Relaxed surfaces of BaCd2As2 (P-3m1)

Miller indices refer to the conventional cell with roughly a = 4.5 Å, c = 7.7 Å. A slab's termination, or an adsorbate's site, needn't be the most stable one. Unless it was free, the lattice is the bulk crystal's, which may come from another functional.

A (10-11) slab (8 As, 4 Ba and 8 Cd atoms), relaxed in r2SCAN:
20
Lattice="4.5465 0 0 2.2732 8.6814 0 0 0 28.4043" pbc="T T F"
Cd 2.273 1.95 8.503
As 4.546 0.582 8.63
Ba 4.546 6.914 8.881
As 2.273 4.518 9.129
Cd 4.546 3.323 10.089
Cd 4.546 0.187 11.348
As 4.546 7.534 12.164
Ba 2.273 5.125 12.455
As 4.546 2.67 12.721
Cd 2.273 1.342 13.496
Cd 4.546 7.093 14.909
As 2.273 5.764 15.683
Ba 4.546 3.309 15.949
As 2.273 0.9 16.24
Cd 2.273 8.247 17.056
Cd 2.273 5.111 18.315
As 4.546 3.916 19.275
Ba 2.273 1.521 19.524
As 2.273 7.852 19.774
Cd 4.546 6.484 19.901

A (0001) slab (4 As, 2 Ba and 4 Cd atoms), relaxed in r2SCAN:
10
Lattice="4.5465 0 0 -2.2732 3.9373 0 0 0 29.2741" pbc="T T F"
Cd 2.273 1.312 8.114
As 0 2.625 8.64
Ba 0 0 10.775
As 2.273 1.312 12.814
Cd 0 2.625 13.637
Cd 2.273 1.312 15.638
As 0 2.625 16.46
Ba 0 0 18.499
As 2.273 1.312 20.634
Cd 0 2.625 21.16

A (20-21) slab (24 As, 12 Ba and 24 Cd atoms), relaxed in r2SCAN:
60
Lattice="9.0929 0 0 2.2732 15.9675 0 0 0 27.2473" pbc="T T F"
Ba 2.28 15.623 7.923
Cd 4.541 11.009 8.577
Cd 9.096 11.011 8.561
As 4.518 13.635 8.625
As 9.121 13.637 8.596
As 6.819 9.694 8.944
As 2.272 9.675 8.979
Ba 4.553 7.475 9.728
Cd 6.827 12.849 9.726
Ba 9.084 7.504 9.751
Cd 2.263 12.647 9.854
Cd 2.285 2.586 10.459
Cd 6.805 2.578 10.48
As 2.272 5.212 10.52
As 6.819 5.204 10.528
As 9.097 1.258 10.812
As 4.539 1.315 10.95
Cd 9.096 4.313 11.737
Cd 2.28 9.939 11.716
Cd 6.811 9.966 11.664
Ba 4.572 14.972 11.705
Ba 9.066 14.968 11.691
Cd 4.542 4.243 11.77
As 6.822 12.653 12.487
As 2.269 12.653 12.563
As 4.555 8.794 12.75
As 9.084 8.847 12.798
Ba 2.284 6.529 13.622
Ba 6.809 6.525 13.625
Cd 4.554 11.523 13.567
Cd 9.086 11.552 13.585
Cd 4.539 1.531 13.68
Cd 9.1 1.503 13.662
As 9.102 4.208 14.45
As 4.538 4.261 14.497
As 6.824 0.402 14.685
As 2.271 0.402 14.76
Cd 6.813 3.116 15.531
Cd 9.09 8.742 15.51
Cd 4.551 8.811 15.478
Ba 6.794 14.05 15.542
Cd 2.282 3.088 15.583
Ba 2.3 14.054 15.557
As 4.554 11.74 16.297
As 9.089 11.796 16.435
As 6.82 7.843 16.727
As 2.274 7.851 16.719
Cd 2.288 10.477 16.767
Cd 6.807 10.469 16.789
Cd 6.83 0.408 17.393
Cd 2.266 0.206 17.521
Ba 4.54 5.579 17.519
Ba 9.101 5.551 17.496
As 2.274 3.361 18.303
As 6.821 3.38 18.268
As 6.848 15.388 18.622
Cd 4.551 2.046 18.67
Cd 9.09 2.044 18.686
As 2.245 15.385 18.651
Ba 9.086 13.4 19.325

A (10-12) slab (12 As, 6 Ba and 12 Cd atoms), relaxed in r2SCAN:
30
Lattice="4.5465 0 0 0 11.0397 0 0 0 30.6741" pbc="T T F"
As 2.273 3.098 7.923
Ba 0 5.387 8.261
Cd 0 1.847 8.38
As 2.273 7.751 8.876
Cd 0 9.059 9.116
As 0 0.231 10.622
Cd 2.273 9.802 11.089
Ba 2.273 2.663 11.205
Cd 2.273 6.499 11.321
As 0 5.012 11.681
As 2.273 8.463 13.434
Cd 0 6.94 13.719
Ba 0 10.858 13.981
Cd 0 3.708 14.137
As 2.273 2.187 14.505
As 0 5.655 16.169
Cd 2.273 4.135 16.537
Ba 2.273 8.024 16.694
Cd 2.273 0.903 16.955
As 0 10.42 17.24
As 2.273 2.831 18.993
Cd 0 1.344 19.353
Ba 0 5.179 19.469
Cd 0 9.08 19.585
As 2.273 7.612 20.052
Cd 2.273 9.824 21.558
As 0 0.091 21.799
Cd 2.273 5.996 22.294
Ba 2.273 2.455 22.413
As 0 4.744 22.751
